Relaxed structures from a DFT study of a vacancy of O next to a vacancy of O in Al2O3 (R-3c)

They can include metastable forms and reference structures, such as a clean host or a free molecule. Learned potentials proposed many of the starting structures, and made any amorphous part.

A periodic cell (Al76O112, charge +2), relaxed in HSE06:
188
Lattice="4.7529 10.9763 -4.3267 7.1293 -9.6043 -4.3267 -11.8822 -1.372 -4.3267" pbc="T T T"
O -0.728 -1.49 -11.908
O 1.643 0.119 -11.914
O -0.915 1.368 -11.901
Al -0.002 -0.011 -11.067
Al 0 -2.748 -10.579
Al -2.374 1.379 -10.571
Al 2.373 1.368 -10.584
O 0.723 -1.263 -9.753
O -1.624 -5.327 -9.7
O -3.827 -4.127 -9.743
O 0.925 -4.113 -9.734
O 3.109 -2.86 -9.736
O -1.652 -2.846 -9.735
O -4.031 -1.264 -9.738
O 5.48 -1.263 -9.732
O -1.459 0 -9.74
O 3.295 0.007 -9.727
O -4.027 1.256 -9.74
O 0.732 1.263 -9.732
O 5.474 1.256 -9.733
O -1.648 2.858 -9.737
O 3.101 2.852 -9.73
O -3.834 4.115 -9.732
O 0.926 4.11 -9.727
O -1.647 5.374 -9.733
Al -4.761 -5.478 -8.889
Al 0.028 -5.476 -8.869
Al -2.382 -1.371 -8.892
Al 2.37 -1.388 -8.917
Al 7.131 -1.377 -8.899
Al -4.741 2.744 -8.881
Al -0.009 2.743 -8.9
Al 4.752 2.744 -8.947
Al -2.376 6.86 -8.894
Al -4.753 -8.232 -8.36
Al -2.371 -4.1 -8.39
Al 2.381 -4.117 -8.415
Al -4.746 0.008 -8.406
Al -0.029 -0.012 -8.438
Al 4.76 -0.01 -8.418
Al 9.513 -0.011 -8.425
Al -2.372 4.119 -8.409
Al 2.381 4.121 -8.406
Al -4.752 8.228 -8.415
O -0.927 -9.598 -7.58
O -3.103 -8.341 -7.577
O -0.733 -6.751 -7.575
O -5.475 -6.744 -7.574
O -3.296 -5.495 -7.58
O 1.457 -5.488 -7.567
O -5.481 -4.225 -7.574
O -0.725 -4.226 -7.554
O 4.03 -4.224 -7.568
O -3.11 -2.628 -7.57
O 1.651 -2.642 -7.572
O 6.403 -2.639 -7.568
O -5.679 -1.363 -7.578
O -0.926 -1.375 -7.573
O 3.825 -1.361 -7.564
O 8.583 -1.382 -7.577
O 1.622 -0.161 -7.607
O -3.101 -0.109 -7.575
O 6.403 -0.115 -7.573
O -5.483 1.485 -7.57
O -0.714 1.486 -7.577
O 8.796 1.474 -7.577
O -3.295 2.744 -7.572
O 6.253 2.722 -7.61
O -5.483 3.999 -7.569
O -0.711 3.998 -7.568
O 8.779 4.001 -7.566
O -7.87 5.593 -7.568
O -3.1 5.599 -7.569
O 1.652 5.593 -7.56
O -5.677 6.855 -7.578
O -0.92 6.861 -7.567
O -3.107 8.122 -7.572
O 4.015 1.511 -7.53
O 1.501 2.745 -7.526
O 4.028 3.978 -7.521
Al 2.319 1.273 -6.853
Al -7.134 -6.856 -6.727
Al -2.374 -6.857 -6.723
Al 2.373 -6.867 -6.736
Al -4.757 -2.741 -6.729
Al -0.001 -2.74 -6.728
Al 4.755 -2.735 -6.729
Al 9.506 -2.717 -6.718
Al 7.177 1.339 -6.737
Al -7.13 1.368 -6.735
Al -2.373 1.375 -6.737
Al -4.751 5.487 -6.732
Al -0.001 5.492 -6.73
Al 4.755 5.503 -6.721
Al -2.378 9.602 -6.739
Al 4.933 2.756 -6.365
Al 2.38 -9.608 -6.254
Al 2.375 -1.399 -6.263
Al 7.125 -1.381 -6.251
Al -2.374 6.857 -6.251
Al 2.373 6.862 -6.253
Al -4.752 -5.485 -6.241
Al 0 -5.477 -6.24
Al 4.704 -5.455 -6.244
Al -7.13 -1.376 -6.25
Al -2.38 -1.371 -6.248
Al -4.758 2.741 -6.243
Al -0.001 2.749 -6.246
Al 7.131 6.859 -6.242
Al -9.45 2.843 -6.128
O -8.632 1.371 -5.454
O 3.103 -8.117 -5.414
O 0.914 -6.856 -5.406
O 5.629 -6.838 -5.37
O -1.644 -5.607 -5.392
O 3.085 -5.59 -5.403
O 7.866 -5.627 -5.45
O -8.778 -4.001 -5.41
O -4.023 -4.006 -5.408
O 0.727 -3.998 -5.399
O 5.478 -4.001 -5.407
O -6.211 -2.745 -5.413
O -1.453 -2.738 -5.402
O 3.298 -2.734 -5.404
O -8.783 -1.477 -5.421
O -4.03 -1.483 -5.411
O 0.74 -1.476 -5.412
O 5.478 -1.477 -5.412
O -6.42 0.118 -5.412
O -1.647 0.117 -5.412
O 3.113 0.198 -5.449
O -3.836 1.372 -5.408
O 0.94 1.365 -5.442
O 5.667 1.389 -5.42
O -6.417 2.631 -5.403
O -1.648 2.631 -5.411
O -4.029 4.225 -5.406
O 0.732 4.214 -5.382
O 5.468 4.201 -5.398
O -1.452 5.48 -5.402
O 3.297 5.469 -5.399
O 0.737 6.732 -5.39
O 5.476 6.736 -5.402
O 3.108 8.342 -5.414
O 0.923 9.602 -5.409
Al 4.736 -8.247 -4.555
Al -2.379 -4.112 -4.565
Al 2.368 -4.105 -4.555
Al -9.511 -0.004 -4.574
Al -4.758 -0.003 -4.571
Al -0.007 -0.006 -4.583
Al 4.769 0.007 -4.571
Al -2.385 4.108 -4.574
Al 4.755 8.234 -4.57
Al 2.374 4.157 -4.533
Al 2.392 -6.845 -4.099
Al -4.754 -2.744 -4.086
Al -0.004 -2.746 -4.084
Al 4.75 -2.739 -4.081
Al 2.377 1.332 -4.119
Al -7.122 1.373 -4.08
Al -2.39 1.373 -4.099
Al -0.018 5.481 -4.083
Al 4.758 5.494 -4.07
O -0.724 -1.248 -3.252
O 4.015 -1.244 -3.263
O 1.455 0.019 -3.255
O -0.717 1.287 -3.256
O 4.02 1.274 -3.272
O 1.644 -5.384 -3.236
O -0.924 -4.119 -3.237
O 3.828 -4.114 -3.244
O -3.106 -2.859 -3.243
O 1.644 -2.853 -3.24
O -5.483 -1.258 -3.247
O -3.296 0.001 -3.249
O -5.483 1.258 -3.243
O -3.103 2.86 -3.241
O -0.915 4.1 -3.234
O 3.811 4.123 -3.212
O 1.639 5.291 -3.204
Al -2.38 -1.371 -2.412
Al 2.378 -1.374 -2.401
Al -0.181 2.733 -2.289
Al -0.003 -0.014 -1.933
O 0.922 -1.369 -1.089
O -1.645 -0.104 -1.091
O 0.724 1.51 -1.132

A periodic cell (Al76O112, charge +1, net moment 1 μB), relaxed in HSE06:
188
Lattice="4.7529 10.9763 -4.3267 7.1293 -9.6043 -4.3267 -11.8822 -1.372 -4.3267" pbc="T T T"
O -0.729 -1.487 -11.903
O 1.646 0.115 -11.906
O -0.919 1.37 -11.901
Al -0.001 -0.006 -11.063
Al -0.002 -2.746 -10.577
Al -2.377 1.375 -10.575
Al 2.374 1.371 -10.58
O -1.635 -5.35 -9.716
O -3.829 -4.123 -9.742
O 0.923 -4.114 -9.734
O -1.652 -2.851 -9.735
O 3.108 -2.858 -9.735
O -4.031 -1.261 -9.737
O 0.725 -1.262 -9.744
O 5.48 -1.262 -9.733
O -1.458 0 -9.738
O 3.296 0.003 -9.731
O -4.028 1.259 -9.737
O 0.729 1.262 -9.734
O 5.476 1.259 -9.732
O -1.649 2.857 -9.738
O 3.103 2.854 -9.733
O -3.833 4.116 -9.734
O 0.923 4.113 -9.73
O -1.648 5.376 -9.735
Al -4.757 -5.482 -8.891
Al 0.016 -5.481 -8.879
Al -2.381 -1.372 -8.894
Al 2.372 -1.381 -8.905
Al 7.13 -1.378 -8.895
Al -4.747 2.744 -8.887
Al -0.006 2.743 -8.898
Al 4.752 2.746 -8.918
Al -2.377 6.86 -8.894
Al -4.753 -8.234 -8.389
Al -2.373 -4.107 -8.402
Al 2.38 -4.116 -8.413
Al -4.751 0.004 -8.409
Al -0.017 -0.007 -8.428
Al 4.756 -0.006 -8.416
Al 9.507 -0.005 -8.419
Al -2.375 4.118 -8.412
Al 2.377 4.119 -8.41
Al -4.753 8.23 -8.415
O -0.924 -9.601 -7.576
O -3.104 -8.342 -7.574
O -5.477 -6.747 -7.575
O -0.73 -6.75 -7.573
O -3.297 -5.491 -7.576
O 1.457 -5.488 -7.568
O -5.481 -4.225 -7.574
O -0.726 -4.226 -7.563
O 4.03 -4.227 -7.57
O -3.109 -2.63 -7.572
O 1.651 -2.637 -7.571
O 6.406 -2.639 -7.57
O -5.68 -1.366 -7.573
O -0.924 -1.374 -7.573
O 3.828 -1.365 -7.565
O 8.584 -1.379 -7.575
O -3.104 -0.11 -7.573
O 1.633 -0.137 -7.591
O 6.401 -0.113 -7.571
O -5.481 1.485 -7.57
O -0.722 1.485 -7.577
O 4.012 1.496 -7.553
O 8.783 1.48 -7.574
O -3.296 2.745 -7.572
O 6.217 2.736 -7.582
O -5.483 4.002 -7.57
O -0.718 4.001 -7.572
O 8.779 4.003 -7.571
O -7.865 5.595 -7.57
O -3.102 5.599 -7.571
O 1.65 5.596 -7.565
O -5.676 6.858 -7.575
O -0.92 6.861 -7.569
O -3.106 8.121 -7.572
O 1.482 2.744 -7.546
O 4.023 3.994 -7.549
Al 2.34 1.311 -6.794
Al -7.132 -6.857 -6.73
Al -2.375 -6.858 -6.726
Al 2.376 -6.862 -6.732
Al -4.756 -2.741 -6.73
Al 0.001 -2.742 -6.729
Al 4.756 -2.741 -6.73
Al 9.504 -2.734 -6.727
Al -7.128 1.368 -6.731
Al -2.375 1.373 -6.734
Al 7.147 1.36 -6.733
Al -4.752 5.488 -6.731
Al 0 5.49 -6.731
Al 4.755 5.496 -6.725
Al -2.378 9.603 -6.735
Al 2.378 -9.607 -6.25
Al 2.377 -1.381 -6.253
Al 4.821 2.75 -6.3
Al -2.374 6.858 -6.25
Al -4.752 -5.486 -6.245
Al 0 -5.482 -6.243
Al 4.735 -5.476 -6.247
Al -7.13 -1.374 -6.249
Al -2.378 -1.371 -6.249
Al 7.125 -1.375 -6.25
Al -4.755 2.743 -6.246
Al -0.002 2.749 -6.249
Al -9.471 2.805 -6.186
Al 2.376 6.857 -6.249
Al 7.13 6.862 -6.246
O 3.102 -8.119 -5.409
O 0.918 -6.858 -5.406
O 5.665 -6.852 -5.398
O -1.647 -5.603 -5.401
O 3.098 -5.596 -5.406
O 7.869 -5.612 -5.427
O -8.778 -4.001 -5.41
O -4.024 -4.005 -5.408
O 0.728 -4.001 -5.403
O 5.48 -4.003 -5.408
O -6.21 -2.744 -5.411
O -1.454 -2.741 -5.405
O 3.298 -2.737 -5.405
O -8.78 -1.48 -5.414
O -4.028 -1.483 -5.409
O 0.735 -1.479 -5.41
O 5.476 -1.477 -5.41
O -6.412 0.115 -5.409
O -1.647 0.114 -5.41
O 3.1 0.176 -5.426
O -8.612 1.373 -5.434
O -3.834 1.372 -5.408
O 0.927 1.372 -5.433
O 5.666 1.382 -5.412
O -6.409 2.631 -5.403
O -1.649 2.632 -5.41
O -4.027 4.227 -5.407
O 0.733 4.215 -5.395
O 5.475 4.217 -5.401
O -1.451 5.482 -5.407
O 3.299 5.473 -5.403
O 0.735 6.737 -5.397
O 5.478 6.744 -5.405
O 3.105 8.341 -5.411
O 0.921 9.601 -5.408
Al 4.747 -8.238 -4.564
Al -2.378 -4.113 -4.565
Al 2.374 -4.111 -4.561
Al -9.507 -0.002 -4.57
Al -4.755 -0.001 -4.568
Al -0.002 -0.003 -4.574
Al 4.75 0.012 -4.567
Al -2.379 4.113 -4.571
Al 2.398 4.09 -4.57
Al 4.753 8.234 -4.569
Al 2.381 -6.854 -4.09
Al -4.754 -2.744 -4.086
Al -0.001 -2.745 -4.085
Al 4.751 -2.738 -4.085
Al -7.124 1.374 -4.082
Al -2.383 1.372 -4.093
Al 2.354 1.399 -4.083
Al 0.002 5.477 -4.086
Al 4.754 5.491 -4.079
O 4.017 -1.248 -3.256
O 1.453 0.016 -3.25
O -0.723 1.271 -3.252
O 4.019 1.273 -3.258
O 1.647 -5.379 -3.24
O -0.922 -4.118 -3.241
O 3.831 -4.113 -3.245
O -3.106 -2.859 -3.244
O 1.647 -2.853 -3.243
O -5.482 -1.259 -3.245
O -0.726 -1.255 -3.248
O -3.297 0 -3.246
O -5.481 1.259 -3.242
O -3.103 2.858 -3.243
O -0.914 4.107 -3.241
O 3.824 4.116 -3.22
O 1.652 5.313 -3.227
Al -2.378 -1.374 -2.407
Al 2.376 -1.368 -2.404
Al -0.069 2.739 -2.353
Al -0.003 -0.007 -1.929
O 0.921 -1.37 -1.086
O -1.648 -0.109 -1.086
O 0.729 1.494 -1.104

A periodic cell (Al76O112), relaxed in HSE06:
188
Lattice="4.7529 10.9763 -4.3267 7.1293 -9.6043 -4.3267 -11.8822 -1.372 -4.3267" pbc="T T T"
O -0.73 -1.484 -11.899
O 1.649 0.112 -11.898
O -0.921 1.371 -11.9
Al -0.001 0 -11.059
Al -0.002 -2.744 -10.576
Al -2.381 1.371 -10.579
Al 2.376 1.373 -10.576
O -1.643 -5.369 -9.732
O -3.832 -4.117 -9.738
O 0.922 -4.115 -9.735
O -1.652 -2.854 -9.735
O 3.106 -2.856 -9.734
O -4.033 -1.258 -9.734
O 0.726 -1.261 -9.737
O 5.48 -1.263 -9.734
O -1.458 0 -9.737
O 3.296 0 -9.734
O -4.03 1.261 -9.735
O 0.727 1.26 -9.735
O 5.478 1.26 -9.731
O -1.651 2.855 -9.738
O 3.104 2.856 -9.734
O -3.833 4.117 -9.736
O 0.92 4.114 -9.734
O -1.648 5.377 -9.736
Al -4.753 -5.487 -8.895
Al 0.004 -5.486 -8.89
Al -2.382 -1.371 -8.895
Al 2.374 -1.375 -8.894
Al 7.128 -1.379 -8.891
Al -4.755 2.744 -8.893
Al -0.004 2.742 -8.897
Al 4.754 2.747 -8.885
Al -2.377 6.86 -8.894
Al -4.755 -8.235 -8.422
Al -2.375 -4.113 -8.413
Al 2.381 -4.117 -8.412
Al -4.759 0 -8.413
Al -0.005 -0.002 -8.417
Al 4.752 -0.001 -8.412
Al 9.502 0.001 -8.412
Al -2.378 4.116 -8.415
Al 2.374 4.115 -8.413
Al -4.753 8.232 -8.413
O -0.921 -9.602 -7.573
O -3.105 -8.344 -7.573
O -5.479 -6.748 -7.576
O -0.728 -6.748 -7.572
O -3.297 -5.487 -7.573
O 1.457 -5.488 -7.57
O -5.481 -4.225 -7.573
O -0.727 -4.227 -7.57
O 4.032 -4.23 -7.573
O -3.107 -2.632 -7.573
O 1.651 -2.634 -7.571
O 6.408 -2.639 -7.573
O -5.682 -1.368 -7.568
O -0.923 -1.373 -7.572
O 3.831 -1.37 -7.569
O 8.584 -1.375 -7.572
O -3.107 -0.111 -7.572
O 1.643 -0.119 -7.575
O 6.398 -0.111 -7.569
O -5.48 1.484 -7.569
O -0.729 1.484 -7.576
O 4.011 1.487 -7.567
O 8.772 1.484 -7.571
O -3.298 2.745 -7.573
O 1.464 2.742 -7.561
O 6.197 2.748 -7.57
O -5.482 4.005 -7.57
O -0.726 4.003 -7.575
O 4.019 4.01 -7.571
O 8.777 4.005 -7.573
O -7.86 5.599 -7.572
O -3.104 5.6 -7.572
O 1.648 5.599 -7.572
O -5.675 6.861 -7.571
O -0.92 6.86 -7.572
O -3.104 8.121 -7.571
Al -7.129 -6.859 -6.733
Al -2.377 -6.861 -6.731
Al 2.38 -6.859 -6.728
Al -4.756 -2.741 -6.731
Al 0.002 -2.743 -6.73
Al 4.757 -2.747 -6.732
Al 9.503 -2.748 -6.733
Al -7.127 1.369 -6.727
Al -2.377 1.372 -6.731
Al 2.363 1.351 -6.727
Al 7.115 1.381 -6.731
Al -4.753 5.489 -6.73
Al 0 5.488 -6.731
Al 4.756 5.49 -6.73
Al -2.378 9.604 -6.729
Al -4.753 -5.487 -6.251
Al -2.377 -1.372 -6.25
Al -0.003 2.747 -6.253
Al -9.493 2.765 -6.253
Al 7.13 6.863 -6.25
Al 2.375 -9.605 -6.247
Al 0 -5.488 -6.248
Al 4.766 -5.497 -6.25
Al -7.131 -1.372 -6.249
Al 2.378 -1.367 -6.247
Al 7.124 -1.369 -6.248
Al -4.753 2.745 -6.249
Al 4.698 2.748 -6.222
Al -2.374 6.858 -6.249
Al 2.378 6.855 -6.248
O 3.104 -8.121 -5.408
O 0.921 -6.858 -5.407
O 5.685 -6.864 -5.41
O -1.65 -5.6 -5.409
O 3.109 -5.6 -5.409
O 7.871 -5.603 -5.413
O -8.778 -4.002 -5.409
O -4.026 -4.004 -5.409
O 0.729 -4.004 -5.408
O 5.484 -4.004 -5.411
O -6.21 -2.744 -5.409
O -1.455 -2.744 -5.409
O 3.298 -2.74 -5.408
O -8.778 -1.482 -5.408
O -4.026 -1.483 -5.408
O 0.729 -1.483 -5.408
O 5.474 -1.477 -5.407
O -6.404 0.113 -5.405
O -1.648 0.111 -5.41
O 3.091 0.148 -5.411
O -8.594 1.374 -5.419
O -3.832 1.372 -5.408
O 0.915 1.377 -5.421
O 5.66 1.379 -5.404
O -6.401 2.632 -5.404
O -1.65 2.632 -5.411
O -4.024 4.228 -5.408
O 0.736 4.216 -5.408
O 5.477 4.231 -5.404
O -1.449 5.484 -5.412
O 3.304 5.483 -5.41
O 0.733 6.742 -5.405
O 5.481 6.751 -5.408
O 3.103 8.342 -5.408
O 0.918 9.601 -5.407
Al 4.755 -8.23 -4.57
Al -2.377 -4.116 -4.567
Al 2.38 -4.117 -4.568
Al -9.504 0.002 -4.567
Al -4.752 0 -4.565
Al 0.002 -0.002 -4.567
Al 4.728 0.016 -4.566
Al 2.432 4.025 -4.631
Al -2.372 4.116 -4.568
Al 4.752 8.234 -4.567
Al 2.374 -6.862 -4.084
Al -4.753 -2.744 -4.087
Al 0 -2.745 -4.086
Al 4.753 -2.737 -4.089
Al -7.126 1.374 -4.083
Al -2.376 1.372 -4.087
Al 0.024 5.472 -4.087
Al 4.75 5.49 -4.086
Al 2.32 1.463 -4.023
O 1.65 -5.375 -3.245
O -0.921 -4.117 -3.245
O 3.833 -4.113 -3.246
O -3.106 -2.858 -3.245
O 1.649 -2.853 -3.245
O -5.482 -1.26 -3.244
O -0.729 -1.263 -3.245
O 4.019 -1.253 -3.249
O -3.298 -0.001 -3.245
O 1.448 0.006 -3.243
O -5.48 1.261 -3.242
O -0.725 1.257 -3.25
O 4.016 1.272 -3.245
O -3.1 2.855 -3.245
O -0.908 4.109 -3.25
O 3.837 4.111 -3.232
O 1.661 5.341 -3.243
Al -2.378 -1.375 -2.403
Al 2.374 -1.367 -2.405
Al 0.054 2.74 -2.432
Al -0.004 -0.002 -1.924
O 0.92 -1.371 -1.081
O -1.651 -0.113 -1.082
O 0.733 1.478 -1.083

A periodic cell (Al76O112, charge +2), relaxed in DD-r2SCAN (32.2% exact exchange):
188
Lattice="4.7188 10.8976 -4.2966 7.0782 -9.5354 -4.2966 -11.797 -1.3622 -4.2966" pbc="T T T"
O -0.723 -1.48 -11.824
O 1.631 0.116 -11.83
O -0.908 1.358 -11.818
Al -0.002 -0.011 -10.988
Al 0 -2.728 -10.505
Al -2.357 1.368 -10.498
Al 2.356 1.359 -10.51
O -3.8 -4.097 -9.675
O 0.918 -4.084 -9.665
O -1.64 -2.826 -9.667
O 3.088 -2.839 -9.668
O -4.002 -1.255 -9.67
O 0.719 -1.254 -9.683
O 5.441 -1.255 -9.664
O -1.448 0 -9.671
O 3.271 0.006 -9.658
O -3.998 1.248 -9.671
O 5.435 1.248 -9.664
O 0.727 1.254 -9.664
O -1.635 2.836 -9.668
O 3.08 2.831 -9.662
O -3.807 4.085 -9.664
O 0.919 4.081 -9.659
O -1.635 5.336 -9.665
O -1.612 -5.293 -9.636
Al 2.354 -1.378 -8.852
Al 4.719 2.725 -8.88
Al -4.727 -5.44 -8.826
Al 0.026 -5.437 -8.807
Al -2.365 -1.362 -8.83
Al 7.08 -1.366 -8.836
Al -4.707 2.724 -8.819
Al -0.007 2.723 -8.836
Al -2.359 6.81 -8.83
Al 2.364 -4.088 -8.356
Al -0.027 -0.012 -8.378
Al 4.726 -0.009 -8.36
Al 9.444 -0.01 -8.366
Al -2.355 4.089 -8.351
Al -4.718 8.168 -8.355
Al -4.72 -8.175 -8.306
Al -2.355 -4.072 -8.334
Al -4.712 0.007 -8.348
Al 2.364 4.091 -8.35
O 6.204 2.705 -7.553
O -0.92 -9.53 -7.527
O -3.081 -8.281 -7.524
O -5.436 -6.697 -7.521
O -0.728 -6.704 -7.522
O -3.272 -5.456 -7.528
O 1.447 -5.449 -7.515
O -5.442 -4.195 -7.521
O -0.72 -4.195 -7.503
O 4.001 -4.194 -7.516
O -3.089 -2.61 -7.518
O 1.639 -2.623 -7.519
O 6.357 -2.62 -7.515
O -5.639 -1.353 -7.524
O -0.919 -1.365 -7.52
O 3.799 -1.352 -7.511
O 8.522 -1.371 -7.523
O 1.611 -0.156 -7.55
O -3.08 -0.107 -7.521
O 6.356 -0.113 -7.519
O -5.445 1.473 -7.518
O -0.707 1.473 -7.52
O 3.986 1.498 -7.478
O 8.731 1.464 -7.523
O -3.27 2.724 -7.519
O 1.489 2.724 -7.476
O -5.445 3.971 -7.516
O -0.705 3.97 -7.514
O 3.999 3.953 -7.472
O 8.716 3.973 -7.514
O -7.813 5.55 -7.516
O -3.078 5.557 -7.516
O 1.64 5.553 -7.507
O -5.635 6.805 -7.524
O -0.912 6.812 -7.514
O -3.085 8.064 -7.519
Al 2.306 1.268 -6.799
Al -7.082 -6.808 -6.679
Al -2.357 -6.808 -6.675
Al 2.356 -6.817 -6.688
Al -4.722 -2.722 -6.682
Al -0.001 -2.721 -6.681
Al 4.721 -2.717 -6.681
Al 9.438 -2.698 -6.67
Al 7.122 1.332 -6.689
Al -7.079 1.357 -6.687
Al -2.356 1.365 -6.688
Al -4.716 5.447 -6.683
Al 0 5.454 -6.683
Al 4.721 5.464 -6.676
Al -2.361 9.533 -6.69
Al 4.887 2.736 -6.314
Al 2.362 -9.539 -6.21
Al -4.718 -5.446 -6.199
Al 0.001 -5.438 -6.198
Al 4.674 -5.419 -6.201
Al -7.079 -1.368 -6.206
Al -2.363 -1.361 -6.206
Al 2.358 -1.389 -6.219
Al 7.075 -1.37 -6.208
Al -4.724 2.722 -6.201
Al 0 2.729 -6.203
Al -2.357 6.808 -6.208
Al 2.356 6.817 -6.212
Al 7.081 6.809 -6.2
Al -9.385 2.818 -6.09
O 3.08 -8.06 -5.376
O 0.907 -6.807 -5.368
O -1.632 -5.565 -5.356
O 3.065 -5.551 -5.366
O 7.81 -5.585 -5.411
O -8.714 -3.974 -5.372
O -3.994 -3.978 -5.37
O 0.722 -3.97 -5.362
O 5.44 -3.974 -5.37
O -6.167 -2.726 -5.375
O -1.444 -2.719 -5.365
O 3.274 -2.716 -5.366
O -8.719 -1.467 -5.382
O -4.001 -1.471 -5.373
O 0.734 -1.464 -5.373
O 5.439 -1.467 -5.374
O -6.374 0.116 -5.375
O -1.635 0.115 -5.374
O 3.091 0.19 -5.409
O -8.568 1.362 -5.413
O -3.809 1.362 -5.37
O 0.941 1.362 -5.392
O 5.625 1.378 -5.381
O -6.372 2.613 -5.369
O -1.634 2.613 -5.371
O -4 4.193 -5.368
O 5.43 4.173 -5.36
O -1.44 5.439 -5.365
O 3.275 5.438 -5.364
O 0.732 6.684 -5.354
O 5.439 6.689 -5.364
O 3.086 8.282 -5.375
O 0.916 9.533 -5.372
O 5.592 -6.792 -5.336
O 0.732 4.181 -5.341
Al 4.703 -8.187 -4.522
Al -2.361 -4.082 -4.534
Al 2.352 -4.077 -4.523
Al -9.443 -0.005 -4.54
Al -4.724 -0.003 -4.538
Al -0.01 -0.007 -4.547
Al 4.737 0.005 -4.539
Al -2.367 4.079 -4.541
Al 2.359 4.145 -4.506
Al 4.721 8.174 -4.536
Al 2.374 -6.797 -4.07
Al -4.72 -2.724 -4.059
Al -0.003 -2.726 -4.057
Al 4.716 -2.721 -4.053
Al 2.358 1.303 -4.086
Al -7.072 1.363 -4.053
Al -2.373 1.362 -4.07
Al -0.019 5.443 -4.053
Al 4.728 5.456 -4.046
O 3.986 1.268 -3.251
O 1.633 -5.346 -3.214
O -0.916 -4.089 -3.217
O 3.802 -4.085 -3.221
O -3.084 -2.837 -3.221
O 1.632 -2.834 -3.217
O -5.445 -1.25 -3.224
O -0.721 -1.241 -3.228
O 3.986 -1.236 -3.239
O -3.273 0.002 -3.225
O 1.443 0.011 -3.228
O -5.445 1.25 -3.222
O -0.712 1.275 -3.232
O -3.081 2.838 -3.218
O -0.908 4.07 -3.211
O 3.777 4.086 -3.2
O 1.627 5.259 -3.184
Al -2.363 -1.361 -2.393
Al 2.362 -1.369 -2.38
Al -0.168 2.712 -2.279
Al -0.004 -0.016 -1.917
O 0.915 -1.361 -1.079
O -1.634 -0.103 -1.082
O 0.719 1.495 -1.121
